Relaxed structures from a DFT study of an O vacancy near the interface of orthorhombic Hf0.5Zr0.5O2(100) on amorphous SiO2

They can include metastable forms and reference structures, such as a clean host or a free molecule. Learned potentials proposed many of the starting structures, and made any amorphous part.

A periodic cell (Hf50O347Si74Zr50, charge -2), relaxed in HSE06:
521
Lattice="11.3553 11.343 0 -11.2586 11.343 0 0 0 25.8547" pbc="T T T"
O -1.614 7.973 0.01
O -0.101 10.248 0.048
O -1.558 19.323 0.031
O 6.801 12.395 0.147
O -0.041 21.583 0.067
O 2.884 5.993 0.157
O 4.956 7.643 0.243
O -4.511 12.407 0.19
O 2.945 17.342 0.156
O 0.353 6.779 0.309
O -6.343 7.649 0.254
O 7.272 8.842 0.253
O -4.029 8.854 0.27
O -1.94 13.226 0.275
O 9.369 13.207 0.257
O 0.414 18.129 0.321
O -8.842 10.926 0.392
O 2.454 10.92 0.375
O -6.351 15.478 0.402
O 4.974 15.492 0.391
Zr -2.191 4.113 0.952
Hf 1.099 4.973 0.97
Zr -8.845 13.176 0.968
Zr 2.458 13.173 0.969
Zr -2.139 15.47 0.962
Hf 1.157 16.322 0.974
Hf -7.739 9.303 1.095
Hf 3.562 9.298 1.075
Zr -0.012 8.587 1.205
Zr 0.041 19.928 1.23
Zr 4.65 5.834 1.306
Zr -4.469 10.692 1.308
Zr 6.838 10.691 1.283
Hf 5.967 14.124 1.347
Zr 4.7 17.179 1.317
Hf -3.077 7.394 1.409
Hf -0.797 11.945 1.446
Hf 10.509 11.941 1.446
Hf -5.345 14.127 1.372
Hf -3.03 18.74 1.411
O 8.793 10.744 1.746
O -0.399 3.703 1.841
O -2.513 10.754 1.756
O -7.016 12.962 1.791
O 4.293 12.969 1.779
O -0.344 15.057 1.845
O -4.715 6.213 1.876
O 1.858 8.457 1.882
O -4.664 17.545 1.866
O 1.915 19.804 1.896
O 2.013 3.406 2.433
O -5.99 10.089 2.423
O 5.318 10.091 2.401
O -3.569 14.67 2.431
O 2.06 14.749 2.441
O 7.729 14.671 2.416
O 0.93 1.091 2.469
O 0.978 12.435 2.458
O -2.423 5.61 2.586
O 3.191 5.585 2.645
O -1.402 7.93 2.561
O -2.369 16.958 2.59
O -1.359 19.276 2.578
O -7.154 7.918 2.683
O 4.148 7.921 2.667
O -0.279 10.23 2.692
O 6.523 12.369 2.726
O 3.229 16.932 2.652
O -0.234 21.577 2.703
O -4.787 12.368 2.756
O 0.698 6.15 2.924
O 0.746 17.507 2.935
O -3.82 8.701 2.961
O 7.484 8.696 2.956
O -8.293 10.745 3.038
O 3.015 10.751 3.018
O -5.967 15.403 2.99
O 5.332 15.41 2.98
O -1.522 1.631 3.096
O -1.466 12.979 3.1
Zr 0.253 2.851 3.625
Zr 2.418 7.327 3.625
Zr -6.667 11.855 3.636
Zr 4.645 11.86 3.62
Zr 0.299 14.196 3.627
Zr 2.469 18.678 3.641
Zr -4.252 5.125 3.66
Zr -2.038 9.695 3.74
Zr 9.265 9.699 3.743
Zr -4.197 16.467 3.661
Hf 3.428 4.084 4.017
Hf -1.006 6.299 4.024
Hf -5.653 8.598 3.989
Hf 5.651 8.596 3.97
Hf -10.053 10.889 4.004
Hf 1.259 10.881 3.988
Hf -3.307 13.158 4.034
Hf 7.992 13.16 4.021
Hf 3.472 15.431 4.024
Hf -0.955 17.653 4.036
O -0.969 4.247 4.511
O -5.469 6.544 4.477
O 5.837 6.541 4.462
O 1.264 8.801 4.5
O -3.191 11.109 4.536
O 8.094 11.111 4.516
O -7.747 13.343 4.46
O 3.556 13.345 4.452
O -0.909 15.597 4.521
O 1.305 20.148 4.51
O 0.51 1.294 5.042
O 5.063 10.348 5.018
O -6.24 10.355 5.042
O 0.559 12.629 5.023
O 7.34 14.908 5.045
O 2.761 5.819 5.103
O -1.735 8.095 5.054
O -3.954 14.911 5.055
O 2.802 17.17 5.122
O -1.684 19.45 5.068
O 1.678 3.56 5.201
O -2.83 5.826 5.225
O 1.729 14.903 5.23
O -2.779 17.178 5.225
O -7.347 8.09 5.285
O 3.957 8.079 5.268
O -0.58 10.376 5.279
O -5.048 12.64 5.342
O 6.23 12.645 5.313
O -0.537 21.73 5.28
O 0.198 6.544 5.696
O -4.329 8.834 5.669
O 6.972 8.832 5.659
O -8.832 11.102 5.722
O 2.484 11.101 5.701
O -2.073 13.38 5.748
O 9.216 13.374 5.739
O -6.564 15.613 5.696
O 4.735 15.624 5.699
O 0.239 17.891 5.718
Zr -2.2 4.083 6.309
Zr 4.577 6.346 6.29
Zr 0.076 8.627 6.285
Zr -4.455 10.896 6.311
Zr 6.846 10.9 6.289
Zr 2.342 13.15 6.286
Zr -8.952 13.165 6.296
Zr -2.15 15.438 6.311
Zr 4.617 17.7 6.306
Zr 0.125 19.997 6.297
Hf -3.186 7.428 6.609
Hf -7.666 9.699 6.645
Hf 3.637 9.678 6.618
Hf -0.899 11.978 6.623
Hf 10.411 11.992 6.637
Hf -3.135 18.792 6.61
Hf 1.366 5.139 6.65
Hf -5.399 14.229 6.67
Hf 5.892 14.233 6.654
Hf 1.407 16.496 6.673
O -0.365 4.001 7.147
O -4.892 6.261 7.117
O 1.914 8.574 7.135
O -4.828 17.606 7.102
O 1.971 19.908 7.131
O -2.629 10.848 7.188
O 8.675 10.842 7.157
O -7.116 13.091 7.162
O 4.164 13.111 7.173
O -0.316 15.347 7.172
O 0.831 1.163 7.624
O -1.411 7.955 7.64
O 5.393 10.241 7.635
O 0.871 12.487 7.591
O 3.141 5.681 7.661
O -5.903 10.245 7.66
O -3.621 14.792 7.709
O 7.655 14.791 7.702
O 3.187 17.024 7.698
O -1.359 19.328 7.652
O -2.551 5.702 7.846
O -0.276 10.223 7.835
O -2.479 17.059 7.848
O -0.212 21.598 7.846
O 2.008 3.409 7.867
O -7.047 8.002 7.892
O 4.259 7.987 7.873
O 6.537 12.509 7.928
O 2.023 14.759 7.937
O -4.743 12.523 7.984
O 0.758 6.267 8.33
O -3.791 8.586 8.322
O 7.519 8.585 8.323
O 0.802 17.645 8.341
O -1.556 1.75 8.391
O -8.252 10.835 8.393
O 3.052 10.841 8.351
O -1.483 13.127 8.406
O -5.998 15.338 8.391
O 5.275 15.322 8.405
Zr -4.371 5.233 8.936
Zr 2.507 7.406 8.903
Zr -2.08 9.722 8.896
Zr 9.235 9.784 8.904
Zr 4.772 11.999 8.944
Zr -4.315 16.581 8.913
Zr 2.535 18.817 8.905
Zr 0.205 2.891 8.953
Zr -6.539 12.018 8.985
Zr 0.223 14.241 8.956
Hf -1.086 6.373 9.209
Hf 1.22 10.812 9.164
Hf -10.098 10.903 9.233
Hf -1.048 17.81 9.2
Hf 3.427 4.029 9.347
Hf -5.609 8.729 9.31
Hf 5.702 8.698 9.284
Hf 7.953 13.28 9.311
Hf -3.323 13.279 9.353
Hf 3.464 15.414 9.354
O -5.604 6.635 9.698
O 5.71 6.618 9.677
O 1.23 8.763 9.665
O 1.255 20.156 9.663
O -1.057 4.322 9.772
O -0.911 15.744 9.831
O 8.188 11.258 9.923
O -7.714 13.358 9.931
O -2.973 11.29 9.969
O 3.558 13.332 9.967
O 0.668 12.558 10.104
O 0.615 1.289 10.177
O 2.782 5.821 10.235
O -1.704 8.126 10.226
O 5.124 10.465 10.21
O -1.662 19.551 10.244
O -6.127 10.498 10.257
O 2.768 17.209 10.26
O -2.893 5.954 10.422
O -0.584 10.348 10.371
O -3.923 15.074 10.391
O 7.301 15.068 10.397
O -2.829 17.352 10.407
O -0.564 21.787 10.388
O 1.577 3.592 10.471
O -7.411 8.248 10.573
O 3.885 8.195 10.565
O -5.032 12.813 10.63
O 6.176 12.817 10.574
O 1.646 14.907 10.626
O -4.265 8.967 10.943
O 0.031 6.489 11.026
O 6.962 8.945 10.953
O 9.081 13.53 11.042
O 4.68 15.684 11.045
O 0.073 17.967 11.018
O 2.3 10.875 11.112
O -2.068 13.579 11.121
O -6.567 15.643 11.051
O -9.106 10.874 11.175
Zr 0.115 8.608 11.441
Zr -2.244 4.232 11.517
Zr 4.451 6.39 11.459
Zr 2.222 12.911 11.503
Zr -2.203 15.653 11.488
Zr 4.488 17.805 11.468
Zr 0.188 20.102 11.462
Zr 6.656 10.979 11.628
Hf -1.261 11.761 11.648
Zr -4.558 10.977 11.688
Zr -9.13 13.029 11.654
Hf -3.078 7.54 11.84
Hf 9.864 11.786 11.763
Hf 1.259 16.643 11.847
Hf -3.02 18.95 11.849
Hf 1.215 5.107 11.953
Hf -5.301 14.411 12.122
Hf 5.943 14.43 12.077
O -4.933 6.386 12.163
O -4.863 17.726 12.156
O 1.783 8.299 12.329
Hf 3.343 9.49 12.313
O 1.863 19.676 12.332
O -0.431 3.839 12.403
Hf -7.994 9.635 12.377
O -0.394 15.357 12.519
O 8.331 10.989 12.598
O -2.837 11.153 12.586
O 0.324 12.849 12.601
O 2.964 5.937 12.811
O 3.016 17.213 12.824
O 2.272 3.39 12.95
O -1.424 8.194 12.886
O -0.348 10.348 12.936
O -1.359 19.624 12.883
O -2.513 5.795 13.002
O -7.77 12.232 12.99
O 3.485 12.404 12.986
O -2.446 17.203 12.989
O -0.299 21.791 13.002
Si -0.178 2.256 13.068
O -6.083 10.378 13.124
O 5.12 10.435 13.066
O -5.148 12.607 13.118
O 6.097 12.644 13.087
O -6.688 7.737 13.227
O 4.638 7.761 13.19
O -3.71 15.175 13.207
O 7.481 15.167 13.226
O 1.936 14.656 13.279
Si 0.331 14.234 13.408
O -4.004 8.275 13.538
Si -5.197 7.24 13.587
Si 6.119 7.239 13.57
O 7.301 8.286 13.55
O -6.512 14.806 13.649
O 4.582 14.818 13.566
O 0.78 5.807 13.82
Si -6.423 11.847 13.802
Si 4.815 11.894 13.763
O 0.825 17.228 13.773
Si -0.976 9.303 14.008
Si -0.933 20.708 14.04
Si -3.486 5.154 14.149
Si -3.402 16.528 14.134
Si 3.251 3.547 14.249
O 2.72 9.868 14.194
Si 2.26 6.126 14.327
O -8.596 9.895 14.271
Si 2.297 17.514 14.321
Si 3.216 14.902 14.372
O -4.806 6.024 14.627
O -4.738 17.367 14.612
O 0.125 2.552 14.656
O 0.293 8.761 14.832
O -0.221 14.033 14.864
O 0.33 20.132 14.852
O 2.976 4.903 15.101
O -2.107 9.614 15.125
O 2.494 7.444 15.215
Si 1.869 8.939 15.181
O 9.179 9.637 15.151
O 2.935 16.279 15.159
O 2.528 18.81 15.233
Si 1.895 20.308 15.245
O -6.43 12.042 15.426
O 4.811 12.046 15.392
O -8.315 13.733 15.363
O -2.617 4.986 15.503
O 2.941 13.761 15.493
O -2.532 16.349 15.485
Si -0.103 1.818 16.039
O -10.892 11.615 16.008
O 0.4 11.654 15.992
Si -0.201 13.13 16.197
Si -7.134 13.229 16.32
O -1.692 1.767 16.412
Si 4.178 13.205 16.361
O -1.793 7.36 16.456
O -6.173 14.532 16.55
O -1.752 18.718 16.462
Si -2.086 8.95 16.613
O -1.751 12.951 16.61
O 5.175 14.484 16.558
Si -2.071 20.304 16.632
Si -1.874 5.769 16.72
O 1.782 9.564 16.7
Si -1.849 17.134 16.734
O 1.782 20.886 16.781
O -0.459 5.047 17.021
Si 0.546 10.502 17.145
O -0.454 16.385 17.088
O 0.651 2.685 17.193
Si 0.546 21.856 17.191
O 0.59 13.998 17.308
O 7.752 9.141 17.422
O -3.507 9.156 17.418
O -0.857 9.694 17.39
O -3.753 14.437 17.376
O 7.604 14.355 17.378
O -0.857 21.04 17.429
O -7.602 12.8 17.831
Si 8.899 13.505 17.766
Si -5.221 14.943 17.776
Si 6.152 14.877 17.782
O 3.735 12.766 17.867
Si -2.549 13.525 17.885
Si -0.122 3.819 18.037
O -2.624 5.554 18.127
Si -0.168 15.168 18.13
O -2.64 16.935 18.115
O -5.17 16.517 18.186
O 6.201 16.452 18.18
O 0.855 11.333 18.507
O -10.582 11.388 18.545
O -1.447 3.081 18.645
O 8.434 12.188 18.568
O -3.143 12.284 18.712
O -1.508 14.449 18.724
Si -4.195 8.906 18.887
Si 7.05 8.924 18.891
Si -3.921 5.792 19.017
Si -3.924 17.175 19.024
O 5.651 14.041 19.072
O -5.712 14.095 19.061
O 5.433 9.022 19.18
O -5.803 9.056 19.189
O 0.743 4.334 19.28
O -3.965 7.369 19.276
O 7.327 7.404 19.326
Si -7.037 13.209 19.31
Si 4.313 13.18 19.34
O 0.727 15.66 19.354
O 1.283 6.897 19.684
O 1.37 18.215 19.694
O -3.467 9.938 19.899
O 7.709 10.019 19.879
Si 0.337 10.946 19.985
Si -2.784 11.393 20.003
Si 8.543 11.396 19.963
O 0.713 20.702 20.006
Si 0.349 22.255 20.026
O 0.566 9.369 20.065
O -1.211 11.253 20.148
O 4.713 11.841 20.121
O -6.617 11.876 20.102
Si 1.19 5.424 20.35
O 10.051 11.05 20.318
O -8.165 8.673 20.436
O 3.079 8.704 20.443
O -7.976 14.017 20.378
O 3.382 14.005 20.397
O -3.789 16.424 20.441
Si 1.228 16.761 20.389
O -3.805 5.079 20.457
Si 1.54 8.222 20.576
Si -6.566 8.794 20.617
Si 4.684 8.769 20.617
Si 1.648 19.552 20.565
O 2.659 5.11 20.917
O 2.688 16.416 20.947
O 1.085 11.76 21.144
O 8.02 12.347 21.141
O -10.266 11.751 21.17
O -6.168 15.675 21.249
O 5.147 15.726 21.227
O -3.275 12.19 21.293
Si 3.567 3.9 21.432
O 5.199 7.429 21.368
O -6.038 7.466 21.376
Si 3.644 15.24 21.446
O 0.21 5.496 21.647
O 5.068 9.92 21.693
O -6.213 9.966 21.681
Si -6.586 11.526 21.685
Si 4.742 11.488 21.704
Si -4.663 15.955 21.71
Si 6.65 15.979 21.719
O 0.248 16.871 21.677
O 1.033 7.93 22.088
O 1.113 19.295 22.077
O -3.996 14.598 22.254
O 7.267 14.616 22.299
O -7.996 11.752 22.381
O 3.338 11.755 22.399
Si -4.023 13.004 22.43
Si 7.304 13.016 22.393
O -5.534 12.446 22.495
O 5.826 12.379 22.498
Si -9.566 11.973 22.591
Si 1.764 11.983 22.578
Si 0.456 6.596 22.823
O -4.746 17.105 22.85
Si 0.518 17.98 22.837
O -4.78 5.78 22.863
Si -5.806 7.035 22.921
Si 5.475 7.009 22.911
O 3.334 3.654 23.021
O 3.439 14.99 23.039
O 1.379 2.104 23.177
O 1.459 13.463 23.16
O -0.901 6.731 23.683
O 4.105 6.663 23.669
O -10.061 10.895 23.703
O 1.239 10.914 23.685
O 4.165 18.038 23.661
O -0.834 18.12 23.7
O 1.631 6.218 23.846
O -5.114 8.233 23.779
O 6.176 8.21 23.762
O -3.205 12.73 23.801
O 8.144 12.722 23.753
O 1.694 17.588 23.851
Si 2.49 2.838 24.146
Si 2.564 14.184 24.149
Si 2.837 6.937 24.674
Si 2.904 18.298 24.68
O -7.956 13.078 24.979
O 3.358 13.072 24.986
O 2.684 8.464 25.166
O 2.747 19.822 25.181
Si -1.106 6.432 25.282
Si -5.415 8.683 25.285
Si 5.886 8.67 25.267
Si -10.152 11.081 25.29
Si 1.145 11.09 25.274
Si -3.329 13.244 25.303
Si 7.992 13.229 25.262
Si -1.047 17.788 25.292
O 1.86 3.572 25.5
O -0.618 4.793 25.543
O 1.924 14.92 25.5
O -0.56 16.148 25.546
O 5.216 10.094 25.644
O 7.51 14.73 25.627
O -6.084 10.105 25.667
O -3.808 14.747 25.656
O 0.597 1.203 25.799
O -2.656 5.889 25.833
O 0.641 12.554 25.79
O -2.599 17.24 25.831
